Relaxed structures: I4/mmm SrO2(001) on Pm-3m K3AuO(100)

4 cells of SrO2(001) on 2 of K3AuO(100), with [110] along [001]; the film is strained by +3.8% and +3.8% in the plane and −1.7% along its normal. The learned potential PET-MAD placed the film on the substrate, for up to three pairs of terminations. DFT then relaxed up to 6 Å on each side of the interface, with the rest of the substrate held and the rest of the film rigid, and the same atoms of each slab alone.

The interface (10 Au, 30 K, 58 O and 24 Sr atoms), relaxed in r2SCAN+rVV10:
122
Lattice="0 5.1855 0 -10.371 0 0 0 0 60.48" pbc="T T F"
K -2.517 2.596 7.341
Au -0.537 0.004 7.411
K -7.944 0.003 9.412
K -10.331 2.594 9.645
O -2.728 2.595 9.804
O -7.795 2.593 9.92
K -2.496 0.002 10.124
K -5.277 2.589 10.244
Au -0.022 0.003 12.474
K -7.911 2.594 12.46
K -2.52 2.593 12.48
Au -5.144 0.002 12.553
K -7.778 0 15.061
K -2.593 0 15.061
O -7.778 2.593 15.061
K -5.186 2.593 15.061
O -2.593 2.593 15.061
K 0 2.593 15.061
Au -5.186 0 17.654
Au 0 0 17.654
K -7.778 2.593 17.654
K -2.593 2.593 17.654
K -7.778 0 20.246
K -2.593 0 20.246
O -7.778 2.593 20.246
K -5.186 2.593 20.246
O -2.593 2.593 20.246
K 0 2.593 20.246
Au -5.186 0 22.839
Au 0 0 22.839
K -7.778 2.593 22.839
K -2.593 2.593 22.839
K -7.778 0 25.432
K -2.593 0 25.432
O -7.778 2.593 25.432
K -5.186 2.593 25.432
O -2.593 2.593 25.432
K 0 2.593 25.432
Au -10.316 0 27.954
K -7.706 2.587 28.002
K -2.711 2.596 28.043
Au -5.206 5.184 28.001
K -0.083 2.596 30.279
K -7.675 5.178 30.367
O -7.882 2.586 30.648
O -2.585 2.607 30.581
K -5.119 2.589 30.784
K -2.699 0.013 31.152
Au -5.547 0.009 33.007
K -7.655 2.56 33.1
O -9.004 0.865 35.289
O -3.751 0.811 35.429
O -6.654 3.274 35.449
O -1.112 3.424 35.364
Sr -6.317 0.78 36.11
Sr -3.683 3.405 36.093
Sr -1.16 0.838 36.162
Sr -9.033 3.438 36.251
O -8.904 0.863 36.789
O -6.104 3.46 36.826
O -3.58 0.928 36.915
O -1.175 3.48 36.862
O -6.304 0.945 38.616
O -0.952 0.968 38.642
O -8.795 3.533 38.634
O -3.683 3.597 38.628
Sr -6.321 3.415 39.337
Sr -8.903 0.827 39.354
Sr -3.776 0.833 39.352
Sr -1.181 3.419 39.369
O -6.421 0.721 40.079
O -1.235 0.721 40.079
O -9.013 3.314 40.079
O -3.828 3.314 40.079
O -9.013 0.721 41.847
O -3.828 0.721 41.847
O -6.42 3.314 41.847
O -1.235 3.314 41.847
Sr -6.42 0.722 42.594
Sr -1.235 0.722 42.594
Sr -9.013 3.315 42.594
Sr -3.828 3.315 42.594
O -9.013 0.721 43.341
O -3.828 0.721 43.341
O -6.421 3.314 43.341
O -1.235 3.314 43.341
O -6.42 0.721 45.109
O -1.235 0.721 45.109
O -9.013 3.314 45.109
O -3.828 3.314 45.109
Sr -9.013 0.722 45.856
Sr -3.828 0.722 45.856
Sr -6.42 3.315 45.856
Sr -1.235 3.315 45.856
O -6.421 0.721 46.603
O -1.235 0.721 46.603
O -9.013 3.314 46.603
O -3.828 3.314 46.603
O -9.013 0.721 48.372
O -3.828 0.721 48.372
O -6.42 3.314 48.372
O -1.235 3.314 48.372
Sr -6.534 0.761 49.101
Sr -1.348 0.761 49.101
Sr -9.126 3.354 49.101
Sr -3.941 3.354 49.101
O -9.256 0.82 49.836
O -4.07 0.82 49.836
O -6.663 3.413 49.836
O -1.478 3.413 49.836
O -6.554 0.79 51.616
O -1.369 0.79 51.616
O -9.147 3.383 51.616
O -3.961 3.383 51.616
Sr -9.142 0.767 52.329
Sr -3.957 0.767 52.329
Sr -6.549 3.36 52.329
Sr -1.364 3.36 52.329
O -6.556 0.742 53.121
O -1.371 0.742 53.121
O -9.149 3.335 53.121
O -3.964 3.335 53.121

The slab of Pm-3m K3AuO(100) alone (10 Au, 30 K and 10 O atoms), relaxed in r2SCAN+rVV10:
50
Lattice="0 5.1855 0 -10.371 0 0 0 0 40.32" pbc="T T F"
Au -0.537 0.004 7.327
K -2.517 2.596 7.257
K -7.944 0.003 9.328
K -10.331 2.594 9.561
O -2.728 2.595 9.72
O -7.795 2.593 9.836
K -2.496 0.002 10.04
K -5.277 2.589 10.16
Au -0.022 0.003 12.39
K -7.911 2.594 12.377
K -2.52 2.593 12.396
Au -5.144 0.002 12.469
K -7.778 0 14.977
K -2.593 0 14.977
O -7.778 2.593 14.977
K -5.186 2.593 14.977
O -2.593 2.593 14.977
K 0 2.593 14.977
Au -5.186 0 17.57
Au 0 0 17.57
K -7.778 2.593 17.57
K -2.593 2.593 17.57
K -7.778 0 20.162
K -2.593 0 20.162
O -7.778 2.593 20.162
K -5.186 2.593 20.162
O -2.593 2.593 20.162
K 0 2.593 20.162
Au -5.186 0 22.755
Au 0 0 22.755
K -7.778 2.593 22.755
K -2.593 2.593 22.755
K -7.778 0 25.348
K -2.593 0 25.348
O -7.778 2.593 25.348
K -5.186 2.593 25.348
O -2.593 2.593 25.348
K 0 2.593 25.348
Au -10.309 5.183 27.85
K -7.699 2.59 27.93
Au -5.216 5.184 27.929
K -2.741 2.592 27.951
K -0.097 2.589 30.145
K -7.68 5.181 30.292
O -2.594 2.587 30.479
O -7.911 2.589 30.617
K -5.132 2.586 30.756
K -2.75 5.181 31.042
Au -5.688 5.18 32.946
K -7.676 2.588 33.059

The strained slab of I4/mmm SrO2(001) alone (48 O and 24 Sr atoms), relaxed in r2SCAN+rVV10:
72
Lattice="0 5.1855 0 -10.371 0 0 0 0 32" pbc="T T F"
O -8.995 0.812 7.13
O -3.831 0.813 7.127
O -6.395 3.405 7.13
O -1.246 3.405 7.127
Sr -6.418 0.831 7.925
Sr -1.236 0.831 7.928
Sr -9.015 3.424 7.928
Sr -3.825 3.424 7.924
O -9.058 0.879 8.626
O -3.849 0.877 8.624
O -6.471 3.471 8.625
O -1.252 3.471 8.624
O -6.524 0.958 10.401
O -1.348 0.958 10.402
O -3.937 3.549 10.401
O -9.12 3.552 10.401
Sr -9.008 0.83 11.121
Sr -3.826 0.83 11.121
Sr -6.417 3.423 11.122
Sr -1.233 3.423 11.121
O -6.33 0.728 11.852
O -1.145 0.728 11.852
O -8.923 3.32 11.852
O -3.738 3.32 11.852
O -8.923 0.728 13.62
O -3.737 0.728 13.62
O -6.33 3.32 13.62
O -1.145 3.32 13.62
Sr -6.33 0.729 14.367
Sr -1.144 0.729 14.367
Sr -8.923 3.321 14.367
Sr -3.737 3.321 14.367
O -8.923 0.728 15.114
O -3.738 0.728 15.114
O -6.33 3.32 15.114
O -1.145 3.32 15.114
O -6.33 0.728 16.883
O -1.145 0.728 16.883
O -8.923 3.32 16.883
O -3.737 3.32 16.883
Sr -8.923 0.729 17.63
Sr -3.737 0.729 17.63
Sr -6.33 3.321 17.63
Sr -1.144 3.321 17.63
O -6.33 0.728 18.377
O -1.145 0.728 18.377
O -8.923 3.32 18.377
O -3.738 3.32 18.377
O -8.923 0.728 20.145
O -3.737 0.728 20.145
O -6.33 3.32 20.145
O -1.145 3.32 20.145
Sr -6.443 0.768 20.875
Sr -1.258 0.768 20.875
Sr -9.036 3.36 20.875
Sr -3.85 3.36 20.875
O -9.165 0.827 21.609
O -3.98 0.827 21.609
O -6.573 3.42 21.609
O -1.387 3.42 21.609
O -6.464 0.797 23.39
O -1.278 0.797 23.39
O -9.056 3.39 23.39
O -3.871 3.39 23.39
Sr -9.052 0.774 24.102
Sr -3.866 0.774 24.102
Sr -6.459 3.366 24.102
Sr -1.274 3.366 24.102
O -6.466 0.749 24.894
O -1.281 0.749 24.894
O -9.059 3.342 24.894
O -3.873 3.342 24.894
